Relaxed structures: Fm-3m HfB12(100) on Fm-3m Cu(100)

2 cells of HfB12(100) on 9 of Cu(100), with [010] along [011]; the film is strained by +2.8% and +2.8% in the plane and −1.4% along its normal. The learned potential PET-MAD placed the film on the substrate, for up to three pairs of terminations. DFT then relaxed up to 6 Å on each side of the interface, with the rest of the substrate held and the rest of the film rigid, and the same atoms of each slab alone.

The interface (72 B, 63 Cu and 6 Hf atoms), relaxed in r2SCAN+rVV10:
141
Lattice="7.5718 0 0 0 7.5718 0 0 0 35.84" pbc="T T F"
Cu 0 2.523 6.977
Cu 2.524 2.523 6.977
Cu 5.048 2.523 6.977
Cu 0 5.047 6.977
Cu 2.524 5.047 6.977
Cu 5.048 5.047 6.977
Cu 0 7.57 6.977
Cu 2.524 7.57 6.977
Cu 5.048 7.57 6.977
Cu 1.261 1.261 8.695
Cu 3.785 1.261 8.695
Cu 6.309 1.261 8.695
Cu 1.261 3.784 8.695
Cu 3.785 3.784 8.695
Cu 6.309 3.784 8.695
Cu 1.261 6.308 8.695
Cu 3.785 6.308 8.695
Cu 6.309 6.308 8.695
Cu 0.001 0.001 10.473
Cu 2.525 0.001 10.473
Cu 5.048 0.001 10.473
Cu 0.001 2.525 10.473
Cu 2.525 2.525 10.473
Cu 5.048 2.525 10.473
Cu 0.001 5.049 10.473
Cu 2.525 5.049 10.473
Cu 5.048 5.049 10.473
Cu 1.262 1.262 12.227
Cu 3.786 1.262 12.227
Cu 6.31 1.262 12.227
Cu 1.262 3.786 12.227
Cu 3.786 3.786 12.227
Cu 6.31 3.786 12.227
Cu 1.262 6.31 12.227
Cu 3.786 6.31 12.227
Cu 6.31 6.31 12.227
Cu 0.016 0.015 13.999
Cu 2.516 0.02 13.991
Cu 5.048 0.011 14.002
Cu 0.015 2.509 13.999
Cu 2.517 2.504 13.991
Cu 5.048 2.514 14.002
Cu 2.51 5.048 13.995
Cu 5.045 5.048 14.012
Cu 7.57 5.048 13.986
Cu 3.728 3.732 15.707
Cu 6.35 3.752 15.731
Cu 6.35 6.345 15.731
Cu 3.727 6.364 15.706
Cu 1.302 1.262 15.793
Cu 3.84 1.263 15.832
Cu 6.304 1.263 15.794
Cu 1.245 3.815 15.782
Cu 1.245 6.281 15.783
Cu 4.99 5.049 17.14
Cu 0.038 2.54 17.503
Cu 2.567 2.553 17.549
Cu 0.038 7.556 17.504
Cu 2.445 5.048 17.646
Cu 2.567 7.543 17.55
Cu 5.088 2.597 17.729
Cu 5.088 7.506 17.725
Cu 7.379 5.048 17.838
B 6.552 0.304 19.302
B 6.555 2.221 19.301
B 0.21 3.553 19.325
B 0.198 6.543 19.329
B 3.667 2.577 19.409
B 2.413 3.722 19.404
B 2.421 6.374 19.406
B 3.671 7.52 19.409
Hf 4.694 5.052 19.634
Hf 1.386 1.261 19.756
B 7.438 5.048 20.301
B 5.091 2.604 20.424
B 5.091 7.497 20.429
B 3.798 1.263 20.556
B 2.491 5.049 20.625
B 6.3 1.264 20.682
B 1.231 3.777 20.662
B 1.232 6.322 20.658
B 6.304 5.049 21.626
B 5.058 3.77 21.71
B 5.058 6.329 21.712
B 2.618 1.262 21.82
B 1.278 2.548 21.844
B 3.746 5.048 21.805
B 1.278 7.549 21.842
B 7.54 1.262 21.858
B 2.605 2.553 23.032
B 7.543 2.579 23.04
B 3.805 3.737 23.001
B 6.362 3.797 22.956
B 6.364 6.299 22.956
B 3.803 6.36 23.001
B 2.602 7.543 23.033
B 7.545 7.517 23.041
Hf 4.995 1.256 23.06
Hf 1.384 5.054 23.052
B 0.014 1.264 24.248
B 2.571 1.263 24.24
B 1.292 2.54 24.243
B 5.077 3.77 24.246
B 6.357 5.049 24.24
B 3.8 5.05 24.248
B 5.078 6.326 24.243
B 1.291 7.556 24.246
B 3.812 1.263 25.438
B 6.349 1.261 25.447
B 5.079 2.551 25.429
B 1.293 3.758 25.427
B 0.026 5.049 25.438
B 2.563 5.047 25.447
B 1.293 6.337 25.429
B 5.079 7.544 25.427
Hf 1.298 1.26 26.412
Hf 5.084 5.046 26.412
B 3.827 2.578 26.689
B 6.329 2.583 26.689
B 0.039 3.732 26.687
B 2.544 3.725 26.687
B 0.041 6.364 26.689
B 2.543 6.369 26.689
B 3.825 7.517 26.687
B 6.33 7.511 26.687
B 6.56 1.263 27.844
B 2.774 5.049 27.844
B 3.599 1.264 27.855
B 7.385 5.05 27.855
B 5.08 0.328 28.106
B 5.081 2.199 28.108
B 1.294 4.114 28.106
B 1.295 5.985 28.108
B 0.453 1.259 28.776
B 2.131 1.263 28.783
B 4.239 5.045 28.776
B 5.917 5.049 28.783
B 1.292 2.683 28.859
B 5.081 3.628 28.873
B 5.078 6.469 28.859
B 1.295 7.414 28.873

The strained slab of Fm-3m HfB12(100) alone (72 B and 6 Hf atoms), relaxed in r2SCAN+rVV10:
78
Lattice="7.5718 0 0 0 7.5718 0 0 0 23.04" pbc="T T F"
B 0.27 4.015 6.799
B 2.289 4.014 6.798
B 0.271 6.084 6.798
B 2.287 6.084 6.797
B 3.496 2.828 6.996
B 6.635 2.828 6.996
B 3.494 7.271 6.997
B 6.636 7.272 6.996
Hf 1.279 1.269 7.145
Hf 5.07 5.047 7.138
B 3.654 1.264 7.734
B 6.477 1.264 7.734
B 5.065 2.671 7.744
B 5.065 7.426 7.742
B 1.28 3.759 8.183
B 0.001 5.05 8.17
B 2.559 5.05 8.168
B 1.28 6.341 8.182
B 2.619 1.264 9.183
B 7.513 1.264 9.182
B 5.066 3.714 9.173
B 3.837 5.049 9.239
B 6.296 5.05 9.241
B 5.066 6.385 9.172
B 1.28 0.036 9.258
B 1.28 2.493 9.259
B 2.616 0.007 10.444
B 7.515 0.011 10.447
B 2.617 2.521 10.444
B 7.514 2.517 10.446
B 3.809 3.725 10.445
B 6.321 3.721 10.443
Hf 1.281 5.048 10.445
B 3.808 6.375 10.443
B 6.322 6.379 10.442
Hf 5.062 1.267 10.556
B 0.003 1.266 11.691
B 2.56 1.264 11.682
B 1.281 2.542 11.685
B 5.066 3.772 11.688
B 3.789 5.052 11.691
B 6.345 5.051 11.682
B 5.067 6.328 11.685
B 1.28 7.557 11.688
B 3.8 1.264 12.88
B 6.338 1.263 12.89
B 5.068 2.553 12.871
B 1.282 3.76 12.869
B 2.552 5.049 12.89
B 0.014 5.05 12.88
B 1.282 6.339 12.871
B 5.067 7.545 12.869
Hf 1.286 1.262 13.854
Hf 5.072 5.048 13.854
B 3.815 2.579 14.132
B 6.318 2.585 14.131
B 0.028 3.733 14.129
B 2.532 3.727 14.13
B 0.03 6.365 14.132
B 2.532 6.371 14.131
B 3.814 7.519 14.129
B 6.318 7.513 14.13
B 3.588 1.266 15.298
B 6.549 1.265 15.286
B 2.763 5.051 15.286
B 7.374 5.051 15.298
B 5.069 0.33 15.549
B 1.283 4.116 15.549
B 5.07 2.201 15.55
B 1.284 5.987 15.55
B 0.442 1.261 16.219
B 2.12 1.264 16.225
B 4.228 5.047 16.219
B 5.906 5.05 16.225
B 1.281 2.685 16.302
B 5.07 3.63 16.316
B 5.067 6.471 16.302
B 1.284 7.416 16.316

The interface (72 B, 63 Cu and 6 Hf atoms), relaxed in r2SCAN+rVV10:
141
Lattice="7.5718 0 0 0 7.5718 0 0 0 35.84" pbc="T T F"
Cu 0 2.523 7.029
Cu 2.524 2.523 7.029
Cu 5.048 2.523 7.029
Cu 0 5.047 7.029
Cu 2.524 5.047 7.029
Cu 5.048 5.047 7.029
Cu 0 7.57 7.029
Cu 2.524 7.57 7.029
Cu 5.048 7.57 7.029
Cu 1.261 1.261 8.747
Cu 3.785 1.261 8.747
Cu 6.309 1.261 8.747
Cu 1.261 3.784 8.747
Cu 3.785 3.784 8.747
Cu 6.309 3.784 8.747
Cu 1.261 6.308 8.747
Cu 3.785 6.308 8.747
Cu 6.309 6.308 8.747
Cu 0.001 0.001 10.524
Cu 2.525 0.001 10.524
Cu 5.048 0.001 10.524
Cu 0.001 2.525 10.524
Cu 2.525 2.525 10.524
Cu 5.048 2.525 10.524
Cu 0.001 5.049 10.524
Cu 2.525 5.049 10.524
Cu 5.048 5.049 10.524
Cu 1.262 1.262 12.278
Cu 3.786 1.262 12.278
Cu 6.31 1.262 12.278
Cu 1.262 3.786 12.278
Cu 3.786 3.786 12.278
Cu 6.31 3.786 12.278
Cu 1.262 6.31 12.278
Cu 3.786 6.31 12.278
Cu 6.31 6.31 12.278
Cu 2.542 0 14.043
Cu 5.031 0 14.043
Cu 0 2.513 14.031
Cu 0.001 5.062 14.03
Cu 0.001 0.001 14.069
Cu 2.536 2.508 14.055
Cu 5.037 2.508 14.056
Cu 2.536 5.062 14.056
Cu 5.037 5.063 14.057
Cu 1.294 1.259 15.803
Cu 6.28 1.258 15.803
Cu 1.263 3.786 15.76
Cu 3.786 3.782 15.792
Cu 6.311 3.787 15.759
Cu 1.295 6.317 15.801
Cu 6.28 6.318 15.8
Cu 3.786 1.218 15.905
Cu 3.787 6.349 15.9
Cu 0.002 0.003 17.44
Cu 7.571 2.574 17.523
Cu 0.002 5.011 17.52
Cu 2.461 2.516 17.572
Cu 5.11 2.519 17.565
Cu 2.462 5.046 17.563
Cu 5.114 5.05 17.56
Cu 2.52 7.564 17.867
Cu 5.06 7.568 17.869
B 3.792 2.342 19.139
B 3.791 5.249 19.127
B 0.008 1.439 19.197
B 0.007 6.147 19.2
B 2.856 3.794 19.286
B 4.728 3.795 19.282
B 0.895 0.007 19.357
B 6.691 0.008 19.359
B 3.793 1.006 20.136
B 0.006 2.864 20.093
B 0.007 4.725 20.093
B 3.793 6.587 20.128
B 2.335 0.009 20.34
B 5.252 0.008 20.344
B 1.497 3.794 20.423
B 6.09 3.794 20.415
B 2.491 1.302 21.498
B 5.092 1.306 21.498
B 1.245 2.446 21.494
B 6.337 2.451 21.495
B 1.26 5.139 21.494
B 6.321 5.134 21.494
B 2.505 6.283 21.498
B 5.077 6.279 21.497
Hf 3.798 3.791 21.683
Hf 0.007 7.566 21.736
B 5.036 0.006 22.747
B 3.792 1.324 22.693
B 0.006 2.505 22.741
B 1.283 3.791 22.684
B 6.305 3.791 22.693
B 0.006 5.091 22.723
B 3.792 6.271 22.71
B 2.55 0.006 22.753
B 1.284 0.01 23.898
B 6.301 0.01 23.89
B 0.006 1.285 23.894
B 3.792 2.517 23.892
B 2.515 3.796 23.89
B 5.07 3.796 23.898
B 3.792 5.071 23.894
B 0.006 6.302 23.892
B 1.343 1.288 25.115
B 6.24 1.285 25.115
B 2.522 2.511 25.146
B 5.061 2.51 25.146
B 2.454 5.071 25.115
B 5.129 5.073 25.115
B 1.275 6.295 25.146
B 6.308 6.297 25.146
Hf 3.793 0.03 25.181
Hf 0.007 3.816 25.181
B 0.006 1.335 26.267
B 3.792 5.12 26.267
B 1.31 0.041 26.382
B 6.275 0.042 26.384
B 3.791 2.544 26.423
B 2.489 3.828 26.384
B 5.096 3.827 26.382
B 0.005 6.33 26.423
B 0.006 2.606 27.406
B 3.792 6.392 27.406
B 2.485 0.014 27.689
B 5.1 0.014 27.69
B 1.314 3.8 27.69
B 6.271 3.8 27.689
B 3.793 1.479 27.797
B 0.007 5.264 27.797
Hf 0.008 0.156 28.374
Hf 3.793 3.941 28.374
B 2.235 1.455 28.616
B 5.35 1.451 28.616
B 1.564 5.237 28.616
B 6.021 5.24 28.616
B 0.907 2.44 28.872
B 6.678 2.443 28.869
B 2.892 6.229 28.869
B 4.693 6.226 28.872

The strained slab of Fm-3m HfB12(100) alone (72 B and 6 Hf atoms), relaxed in r2SCAN+rVV10:
78
Lattice="7.5718 0 0 0 7.5718 0 0 0 23.04" pbc="T T F"
B 0.964 0.012 6.629
B 4.75 3.797 6.629
B 0.187 1.418 6.778
B 3.973 2.391 6.778
B 3.974 5.203 6.778
B 0.186 6.177 6.778
B 6.878 0.012 6.903
B 3.092 3.797 6.906
B 3.898 0.952 7.512
B 0.114 2.856 7.514
B 0.112 4.738 7.513
B 3.9 6.642 7.513
B 2.439 0.012 7.582
B 6.225 3.798 7.584
B 5.393 0.013 7.861
B 1.607 3.799 7.863
B 2.512 1.192 8.903
B 5.082 1.391 8.924
B 1.29 2.414 8.926
B 6.303 2.613 8.9
B 6.3 4.979 8.903
B 1.295 5.179 8.925
B 5.077 6.202 8.926
B 2.516 6.401 8.9
Hf 3.831 3.778 9.235
Hf 0.044 7.564 9.234
B 5.101 0.007 10.123
B 3.811 1.315 10.145
B 1.317 3.793 10.121
B 0.024 5.101 10.146
B 0.022 2.495 10.157
B 3.809 6.28 10.156
B 2.601 0.007 10.253
B 6.386 3.793 10.252
B 1.285 0.011 11.348
B 6.302 0.01 11.34
B 0.008 1.286 11.344
B 3.794 2.517 11.342
B 2.517 3.796 11.34
B 5.071 3.797 11.348
B 3.793 5.072 11.344
B 0.008 6.303 11.342
Hf 3.795 0.031 12.631
B 1.344 1.288 12.565
B 6.242 1.285 12.565
B 2.523 2.512 12.596
B 5.063 2.51 12.596
Hf 0.009 3.817 12.631
B 2.456 5.071 12.565
B 5.13 5.074 12.565
B 1.277 6.296 12.596
B 6.309 6.298 12.596
B 0.007 1.335 13.717
B 3.793 5.121 13.717
B 1.312 0.042 13.832
B 6.276 0.043 13.834
B 2.49 3.828 13.834
B 5.098 3.828 13.832
B 3.792 2.545 13.873
B 0.006 6.331 13.873
B 0.008 2.607 14.856
B 3.794 6.393 14.856
B 2.487 0.015 15.139
B 5.102 0.014 15.139
B 1.316 3.8 15.139
B 6.273 3.801 15.139
B 3.794 1.479 15.247
B 0.008 5.265 15.247
Hf 0.009 0.156 15.824
Hf 3.795 3.942 15.824
B 2.236 1.455 16.066
B 5.352 1.452 16.066
B 1.566 5.238 16.066
B 6.022 5.241 16.066
B 0.909 2.441 16.322
B 6.679 2.444 16.32
B 2.893 6.23 16.32
B 4.694 6.227 16.322
